Relaxed structures: I41/a CaMoO4(001) on Fd-3m C(110)

2 cells of CaMoO4(001) on 6 of C(110), with [1-10] along [001]; the film is strained by +2.5% and −3.4% in the plane and +0.2% along its normal. The learned potential PET-MAD placed the film on the substrate, for up to three pairs of terminations. DFT then relaxed up to 6 Å on each side of the interface, with the rest of the substrate held and the rest of the film rigid, and the same atoms of each slab alone.

The interface (132 C, 14 Ca, 12 H, 14 Mo and 56 O atoms), relaxed in r2SCAN+rVV10:
228
Lattice="0 7.1176 0 -7.5494 0 0 0 0 48" pbc="T T F"
H -5.034 1.197 7.263
H -2.518 1.197 7.263
H -0.001 1.197 7.263
H -6.292 3.25 7.264
H -3.775 3.25 7.264
H -1.259 3.25 7.264
H -5.034 4.755 7.263
H -2.518 4.755 7.263
H -0.001 4.755 7.263
H -6.292 6.809 7.264
H -3.775 6.809 7.264
H -1.259 6.809 7.264
C -5.033 1.797 8.175
C -2.517 1.797 8.175
C 0 1.797 8.175
C -6.291 2.65 8.175
C -3.775 2.65 8.175
C -1.258 2.65 8.175
C -5.033 5.356 8.175
C -2.517 5.356 8.175
C 0 5.356 8.175
C -6.291 6.209 8.175
C -3.775 6.209 8.175
C -1.258 6.209 8.175
C -6.292 0.003 9.403
C -3.775 0.003 9.403
C -1.259 0.003 9.403
C -5.033 0.886 9.404
C -2.517 0.886 9.404
C 0 0.886 9.404
C -6.292 3.561 9.403
C -3.775 3.561 9.403
C -1.259 3.561 9.403
C -5.033 4.444 9.404
C -2.517 4.444 9.404
C 0 4.444 9.404
C -5.033 1.778 10.659
C -2.516 1.778 10.659
C 0 1.778 10.659
C -6.292 2.669 10.659
C -3.775 2.669 10.659
C -1.259 2.669 10.659
C -5.033 5.337 10.659
C -2.516 5.337 10.659
C 0 5.337 10.659
C -6.292 6.228 10.659
C -3.775 6.228 10.659
C -1.259 6.228 10.659
C -6.291 0 11.914
C -3.775 0 11.914
C -1.258 0 11.914
C -5.033 0.89 11.914
C -2.517 0.89 11.914
C 0 0.89 11.914
C -6.291 3.559 11.914
C -3.775 3.559 11.914
C -1.258 3.559 11.914
C -5.033 4.449 11.914
C -2.517 4.449 11.914
C 0 4.449 11.914
C -5.033 1.779 13.172
C -2.517 1.779 13.172
C 0 1.779 13.172
C -6.291 2.669 13.172
C -3.775 2.669 13.172
C -1.258 2.669 13.172
C -5.033 5.338 13.172
C -2.517 5.338 13.172
C 0 5.338 13.172
C -6.291 6.228 13.172
C -3.775 6.228 13.172
C -1.258 6.228 13.172
C -6.291 0 14.43
C -3.775 0 14.43
C -1.258 0 14.43
C -5.033 0.89 14.43
C -2.517 0.89 14.43
C 0 0.89 14.43
C -6.291 3.559 14.43
C -3.775 3.559 14.43
C -1.258 3.559 14.43
C -5.033 4.449 14.43
C -2.517 4.449 14.43
C 0 4.449 14.43
C -5.033 1.779 15.688
C -2.517 1.779 15.688
C 0 1.779 15.688
C -6.291 2.669 15.688
C -3.775 2.669 15.688
C -1.258 2.669 15.688
C -5.033 5.338 15.688
C -2.517 5.338 15.688
C 0 5.338 15.688
C -6.291 6.228 15.688
C -3.775 6.228 15.688
C -1.258 6.228 15.688
C -6.291 0 16.947
C -3.775 0 16.947
C -1.258 0 16.947
C -5.033 0.89 16.947
C -2.517 0.89 16.947
C 0 0.89 16.947
C -6.291 3.559 16.947
C -3.775 3.559 16.947
C -1.258 3.559 16.947
C -5.033 4.449 16.947
C -2.517 4.449 16.947
C 0 4.449 16.947
C -5.03 1.78 18.205
C -2.516 1.783 18.209
C -0.002 1.78 18.19
C -6.296 2.668 18.205
C -3.773 2.666 18.188
C -1.259 2.663 18.207
C -5.035 5.344 18.215
C -2.516 5.334 18.206
C -0.001 5.336 18.208
C -6.29 6.219 18.213
C -3.775 6.228 18.206
C -1.261 6.229 18.203
C -6.293 0.021 19.502
C -3.759 0.015 19.474
C -1.264 0.02 19.459
C -7.546 0.878 19.468
C -5.035 0.883 19.46
C -2.521 0.896 19.472
C -1.257 3.546 19.472
C -6.29 3.563 19.46
C -3.779 3.566 19.467
C -5.032 4.424 19.504
C -2.512 4.424 19.46
C -0.02 4.427 19.473
C -0.01 1.831 20.587
C -3.767 2.614 20.587
C -5.035 5.455 20.642
C -6.292 6.111 20.641
C -4.999 1.813 20.728
C -2.555 1.835 20.748
C -6.328 2.635 20.729
C -1.223 2.609 20.748
C -2.5 5.339 20.671
C -0.025 5.334 20.707
C -3.752 6.229 20.71
C -1.275 6.226 20.672
O -4.976 1.062 21.901
O -6.35 3.386 21.902
O -2.347 4.616 21.907
O -1.431 6.951 21.908
Mo -3.188 0.397 22.612
Mo -0.589 4.051 22.612
Ca -7.021 0.48 22.86
Ca -4.305 3.967 22.859
O -3.253 1.94 23.539
O -0.522 2.507 23.537
O -7.194 5.314 23.515
O -4.13 6.25 23.516
O -1.607 0.064 24.534
O -2.164 4.384 24.532
O -5.952 0.83 24.8
O -5.369 3.617 24.801
Ca -1.886 2.224 25.498
Ca -5.661 5.782 25.549
Mo -1.886 5.782 25.587
Mo -5.661 2.223 25.823
O -0.383 5.487 26.502
O -3.39 6.077 26.5
O -4.107 1.924 26.654
O -7.216 2.523 26.651
O -6.048 0.148 27.443
O -1.498 0.739 27.444
O -2.274 3.707 27.443
O -5.273 4.298 27.444
Mo -7.547 0.441 28.372
Ca -3.773 0.442 28.42
Ca -7.548 4.001 28.42
Mo -3.773 4 28.372
O -7.233 1.859 29.385
O -4.082 2.582 29.388
O -3.458 5.418 29.385
O -0.308 6.141 29.388
O -5.346 0.08 30.288
O -2.194 0.803 30.285
O -1.571 3.639 30.288
O -5.968 4.362 30.285
Ca -5.66 2.221 31.253
Mo -1.886 2.221 31.301
Mo -5.66 5.78 31.301
Ca -1.886 5.78 31.253
O -0.386 1.927 32.231
O -3.386 2.518 32.228
O -4.161 5.486 32.231
O -7.161 6.077 32.228
O -2.274 0.148 33.109
O -5.273 0.739 33.11
O -6.048 3.707 33.109
O -1.498 4.298 33.11
Mo -3.773 0.441 34.038
Mo -7.547 4 34.038
Ca -7.548 0.442 34.086
Ca -3.773 4.001 34.086
O -3.458 1.859 35.051
O -0.308 2.582 35.054
O -7.233 5.418 35.051
O -4.082 6.141 35.054
O -1.571 0.071 35.985
O -5.97 0.812 35.983
O -5.346 3.63 35.985
O -2.195 4.371 35.983
Ca -1.887 2.221 36.949
Ca -5.662 5.78 36.949
Mo -5.66 2.221 37
Mo -1.885 5.78 37
O -4.123 1.95 37.883
O -7.198 2.487 37.886
O -0.348 5.509 37.883
O -3.423 6.046 37.886
O -5.971 0.2 38.824
O -1.573 0.682 38.82
O -2.196 3.759 38.824
O -5.348 4.241 38.82
Mo -7.548 0.441 39.689
Ca -3.773 0.44 39.664
Ca -7.548 3.999 39.664
Mo -3.773 4 39.689
O -7.376 1.858 40.695
O -3.946 2.582 40.694
O -3.601 5.417 40.695
O -0.172 6.141 40.694

The strained slab of I41/a CaMoO4(001) alone (14 Ca, 14 Mo and 56 O atoms), relaxed in r2SCAN+rVV10:
84
Lattice="0 7.1176 0 -7.5494 0 0 0 0 32" pbc="T T F"
O -2.336 0.2 6.565
O -5.209 0.675 6.567
O -6.111 3.759 6.565
O -1.434 4.233 6.567
Mo -3.772 0.436 7.537
Mo -7.547 3.995 7.537
Ca -7.547 0.435 7.579
Ca -3.772 3.994 7.579
O -3.448 1.94 8.471
O -0.319 2.49 8.469
O -7.223 5.498 8.471
O -4.093 6.049 8.469
O -1.592 0.078 9.389
O -5.948 0.794 9.389
O -5.367 3.637 9.389
O -2.173 4.353 9.389
Ca -1.883 2.215 10.333
Ca -5.657 5.774 10.333
Mo -5.657 2.215 10.405
Mo -1.882 5.774 10.405
O -4.159 1.914 11.325
O -7.155 2.516 11.323
O -0.384 5.473 11.325
O -3.381 6.075 11.323
O -6.044 0.139 12.202
O -1.494 0.731 12.203
O -2.27 3.698 12.202
O -5.269 4.29 12.203
Mo -7.544 0.433 13.132
Mo -3.769 3.992 13.132
Ca -3.769 0.434 13.179
Ca -7.544 3.993 13.179
O -7.229 1.851 14.145
O -4.079 2.574 14.148
O -3.454 5.41 14.145
O -0.304 6.133 14.148
O -5.342 0.071 15.047
O -2.19 0.795 15.045
O -1.567 3.63 15.047
O -5.965 4.354 15.045
Ca -5.657 2.213 16.012
Ca -1.882 5.772 16.012
Mo -1.882 2.213 16.06
Mo -5.657 5.771 16.06
O -0.382 1.919 16.991
O -3.382 2.51 16.988
O -4.157 5.478 16.991
O -7.157 6.069 16.988
O -2.27 0.139 17.868
O -5.269 0.731 17.869
O -6.044 3.698 17.868
O -1.494 4.29 17.869
Ca -7.544 0.434 18.846
Mo -3.769 0.433 18.798
Mo -7.544 3.992 18.798
Ca -3.769 3.993 18.846
O -3.454 1.851 19.811
O -0.304 2.574 19.814
O -7.229 5.41 19.811
O -4.079 6.133 19.814
O -1.568 0.062 20.744
O -5.966 0.804 20.742
O -5.342 3.621 20.744
O -2.192 4.363 20.742
Ca -1.883 2.213 21.708
Ca -5.658 5.771 21.708
Mo -5.656 2.212 21.76
Mo -1.882 5.771 21.76
O -4.119 1.942 22.643
O -7.194 2.479 22.645
O -0.344 5.501 22.643
O -3.42 6.037 22.645
O -5.967 0.192 23.583
O -1.569 0.674 23.58
O -2.193 3.751 23.583
O -5.344 4.233 23.58
Mo -7.544 0.433 24.448
Ca -3.769 0.432 24.424
Ca -7.544 3.99 24.424
Mo -3.769 3.992 24.448
O -7.372 1.849 25.455
O -3.943 2.573 25.453
O -3.597 5.408 25.455
O -0.168 6.132 25.453
